Relaxed surfaces of FeZn3Se4 (Pmm2)

Miller indices refer to the conventional cell with roughly a = 4.0 Å, b = 8.0 Å, c = 5.7 Å. A slab's termination, or an adsorbate's site, needn't be the most stable one. Unless it was free, the lattice is the bulk crystal's, which may come from another functional.

A (010) slab (4 Fe, 16 Se and 12 Zn atoms), relaxed in r2SCAN with the first 16 atoms held:
32
Lattice="6.9743 0 0 -2.4273 6.5383 0 0 0 28.1264" pbc="T T F"
Zn 3.486 0.001 11.093
Se 5.796 0.819 11.071
Zn -1.215 3.27 11.093
Se 1.095 4.088 11.071
Zn 6.966 0.006 13.073
Se 2.299 0.826 13.073
Zn 2.265 3.275 13.073
Se 4.573 4.095 13.073
Zn 3.486 0.001 15.053
Se 5.796 0.819 15.075
Zn -1.215 3.27 15.053
Se 1.095 4.088 15.075
Se 2.327 0.807 17.065
Fe 2.287 3.26 17.065
Se 4.6 4.076 17.065
Fe -2.413 6.529 17.065
Se 5.864 0.772 6.942
Se 1.164 4.041 6.942
Zn -0.896 3.048 7.579
Zn 1.378 6.317 7.579
Fe 6.945 0.02 8.996
Fe 2.244 3.29 8.996
Se 2.291 0.832 9.106
Se 4.564 4.101 9.106
Se 5.763 0.842 19.024
Se 1.062 4.112 19.024
Zn 3.446 0.028 19.16
Zn 5.72 3.298 19.16
Zn 2.584 3.053 20.542
Zn -2.117 6.322 20.542
Se 2.366 0.78 21.205
Se 4.639 4.049 21.205

A (110) slab (6 Fe, 24 Se and 18 Zn atoms), relaxed in r2SCAN with the first 20 atoms held:
48
Lattice="8.9213 0 0 0 11.4516 0 0 0 26.6059" pbc="T T F"
Fe 0 0.017 11.521
Se 4.461 1.416 11.521
Fe 0 5.743 11.521
Se 4.461 7.142 11.521
Zn 6.233 2.862 12.405
Se 1.78 4.291 12.409
Zn 6.233 8.588 12.405
Se 1.78 10.017 12.409
Se 8.033 1.45 13.303
Zn 3.572 5.715 13.303
Se 8.033 7.175 13.303
Zn 3.572 11.441 13.303
Zn 0.911 2.862 14.201
Se 5.364 4.291 14.197
Zn 0.911 8.588 14.201
Se 5.364 10.017 14.197
Fe 7.144 0.017 15.085
Se 2.683 1.416 15.085
Fe 7.144 5.743 15.085
Se 2.683 7.142 15.085
Se 8.786 4.212 6.883
Se 6.423 1.087 7.817
Zn 4.911 2.712 8.099
Fe 1.174 5.224 8.442
Zn 8.297 2.669 8.598
Se 3.516 4.365 8.831
Se 1.005 1.225 9.665
Se 0.648 7.201 9.675
Zn 5.938 0.239 10.006
Zn 5.226 5.314 10.224
Zn 2.529 2.754 10.64
Se 7.225 4.154 10.582
Se 7.249 9.881 10.64
Zn 2.323 8.166 10.991
Zn 4.821 8.166 15.615
Zn 4.615 2.754 15.966
Se 8.84 4.154 16.024
Se 8.816 9.881 15.966
Zn 1.919 5.314 16.382
Zn 1.206 0.239 16.6
Se 6.14 1.226 16.941
Se 6.496 7.201 16.931
Se 3.628 4.365 17.776
Zn 7.769 2.669 18.008
Fe 5.971 5.223 18.164
Zn 2.233 2.712 18.506
Se 0.721 1.087 18.789
Se 7.28 4.213 19.722

A (100) slab (6 Fe, 24 Se and 18 Zn atoms), relaxed in r2SCAN with the first 16 atoms held:
48
Lattice="9.8243 0 0 -3.1502 9.3056 0 0 0 24.0949" pbc="T T F"
Se 0.845 1.178 11.052
Zn 3.302 1.153 11.052
Zn 0.033 3.498 11.052
Se 7.406 3.477 11.052
Se 4.182 5.831 11.052
Zn 6.64 5.806 11.052
Se 0.919 8.13 11.052
Zn 3.37 8.151 11.052
Fe 0.01 0.014 13.043
Se 4.117 2.327 13.043
Zn 6.575 2.318 13.043
Se 0.884 4.646 13.043
Fe 3.347 4.666 13.043
Zn 0.087 6.971 13.043
Se 7.455 6.98 13.043
Se 4.221 9.299 13.043
Se 0.798 1.113 6.946
Se 7.354 3.405 6.908
Se 4.135 5.766 6.946
Se 0.867 8.058 6.908
Zn 3.082 0.839 7.556
Zn -0.194 3.189 7.556
Zn 6.419 5.492 7.556
Zn 3.144 7.841 7.556
Fe 0.03 0.042 8.991
Zn 6.608 2.364 8.98
Fe 3.367 4.695 8.991
Zn 0.12 7.017 8.98
Se 7.389 0.022 9.077
Se 4.139 2.353 9.077
Se 0.902 4.675 9.077
Se -2.348 7.006 9.077
Se 0.868 1.21 14.993
Se 7.438 3.522 15.014
Se 4.205 5.863 14.993
Se 0.951 8.175 15.014
Zn 3.335 1.221 15.125
Zn 0.088 3.551 15.125
Zn 6.672 5.874 15.125
Zn 3.425 8.203 15.125
Zn 6.369 2.032 16.545
Fe 3.09 4.309 16.45
Zn -0.118 6.684 16.545
Fe 6.427 8.962 16.45
Se 4.09 2.263 17.19
Se 0.833 4.599 17.19
Se 7.427 6.916 17.19
Se 4.17 9.252 17.19

A (122) slab (12 Fe, 48 Se and 36 Zn atoms), relaxed in r2SCAN with the first 32 atoms held:
96
Lattice="9.8243 0 0 3.1502 18.4469 0 0 0 24.2071" pbc="T T F"
Zn 3.185 1.21 11.09
Se 5.642 1.222 11.111
Se 2.37 3.521 11.099
Zn 9.737 3.516 11.091
Zn 6.454 5.831 11.105
Se 8.906 5.82 11.087
Fe 3.14 8.139 11.11
Se 5.603 8.129 11.092
Se 2.305 10.446 11.111
Zn 9.672 10.433 11.09
Zn 6.4 12.74 11.091
Se 8.857 12.745 11.099
Se 5.568 15.044 11.087
Zn 3.117 15.054 11.105
Fe 9.628 17.363 11.11
Se 12.09 17.353 11.092
Se 2.37 0.083 13.108
Zn 9.737 0.078 13.099
Zn 6.454 2.393 13.114
Se 8.906 2.382 13.096
Fe 3.14 4.701 13.119
Se 5.603 4.691 13.101
Se 2.305 7.008 13.12
Zn 9.672 6.995 13.098
Zn 6.4 9.302 13.099
Se 8.857 9.306 13.108
Zn 3.117 11.616 13.114
Se 5.568 11.606 13.096
Fe 9.628 13.925 13.119
Se 12.09 13.914 13.101
Zn 6.335 16.219 13.098
Se 8.793 16.231 13.12
Se 2.458 3.584 6.906
Se 8.987 5.86 6.918
Se 5.658 8.189 6.93
Se 8.945 12.807 6.906
Se 5.649 15.084 6.918
Se 12.145 17.412 6.93
Se 5.714 1.246 6.956
Se 2.377 10.47 6.956
Zn 3.431 1.519 7.567
Zn 10.004 3.793 7.555
Fe 6.709 6.148 7.606
Zn 3.373 8.406 7.578
Zn 9.918 10.742 7.567
Zn 6.667 13.017 7.555
Fe 3.372 15.371 7.606
Zn 9.861 17.629 7.578
Fe 6.443 2.313 9.022
Zn 3.145 4.606 9.003
Zn 9.669 6.918 8.997
Zn 6.404 9.212 9.008
Fe 3.106 11.536 9.022
Zn 9.632 13.83 9.003
Zn 6.332 16.142 8.997
Zn 12.892 18.436 9.008
Se 2.378 0.022 9.105
Se 8.911 2.333 9.103
Se 5.631 4.624 9.122
Se 2.331 6.923 9.131
Se 8.865 9.245 9.105
Se 5.574 11.557 9.103
Se 12.119 13.848 9.122
Se 8.818 16.147 9.131
Se 5.58 1.235 15.088
Se 2.311 3.51 15.102
Se 8.831 5.831 15.091
Se 5.531 8.135 15.075
Se 2.242 10.459 15.088
Se 8.798 12.733 15.102
Se 5.494 15.055 15.091
Se 12.018 17.358 15.075
Fe 3.11 1.158 15.215
Zn 9.675 3.509 15.183
Zn 6.365 5.82 15.19
Zn 3.053 8.142 15.206
Fe 9.597 10.382 15.215
Zn 6.338 12.733 15.183
Zn 3.028 15.044 15.19
Zn 9.54 17.365 15.206
Zn 9.875 0.433 16.613
Zn 6.633 2.741 16.62
Zn 3.358 5.025 16.626
Fe 9.926 7.409 16.552
Zn 6.538 9.656 16.613
Zn 3.296 11.964 16.62
Zn 9.846 14.248 16.626
Fe 6.589 16.632 16.552
Se 2.34 0.181 17.284
Se 8.911 2.498 17.267
Se 5.64 4.801 17.273
Se 2.356 7.091 17.287
Se 8.827 9.404 17.284
Se 5.574 11.721 17.267
Se 12.127 14.024 17.273
Se 8.843 16.315 17.287

A (010) slab (8 Fe, 32 Se and 24 Zn atoms), relaxed in r2SCAN:
64
Lattice="7.9639 0 0 0 11.4516 0 0 0 30.1066" pbc="T T F"
Se 1.991 9.954 6.902
Se 5.973 9.954 6.902
Zn 0 10.981 7.575
Zn 3.982 10.981 7.575
Se 0 7.117 8.9
Se 3.982 7.117 8.9
Zn 1.991 8.487 8.916
Zn 5.973 8.487 8.916
Se 0 1.487 9.041
Se 3.982 1.487 9.041
Zn 1.991 2.645 9.628
Zn 5.973 2.645 9.628
Fe 0 5.878 10.917
Fe 3.982 5.878 10.917
Se 1.991 10.044 10.976
Se 5.973 10.044 10.976
Fe 0 0.005 11.127
Fe 3.982 0.005 11.127
Se 1.991 4.423 11.157
Se 5.973 4.423 11.157
Se 0 7.237 13.012
Se 3.982 7.237 13.012
Zn 1.991 8.66 13.005
Zn 5.973 8.66 13.005
Se 0 1.525 13.064
Se 3.982 1.525 13.064
Zn 1.991 2.968 13.161
Zn 5.973 2.968 13.161
Zn 0 5.833 15.009
Zn 3.982 5.833 15.009
Se 1.991 10.13 14.993
Se 5.973 10.13 14.993
Zn 0 0.107 15.098
Zn 3.982 0.107 15.098
Se 1.991 4.405 15.114
Se 5.973 4.405 15.114
Zn 1.991 8.694 16.945
Zn 5.973 8.694 16.945
Se 0 7.251 17.042
Se 3.982 7.251 17.042
Se 0 1.511 17.095
Se 3.982 1.511 17.095
Zn 1.991 2.934 17.102
Zn 5.973 2.934 17.102
Se 1.991 10.148 18.949
Se 5.973 10.148 18.949
Fe 0 5.731 18.98
Fe 3.982 5.731 18.98
Se 1.991 4.318 19.131
Se 5.973 4.318 19.131
Fe 0 0.153 19.19
Fe 3.982 0.153 19.19
Zn 1.991 8.371 20.478
Zn 5.973 8.371 20.478
Se 0 7.213 21.065
Se 3.982 7.213 21.065
Se 0 1.391 21.207
Se 3.982 1.391 21.207
Zn 1.991 2.761 21.191
Zn 5.973 2.761 21.191
Zn 0 5.256 22.532
Zn 3.982 5.256 22.532
Se 1.991 4.228 23.205
Se 5.973 4.228 23.205
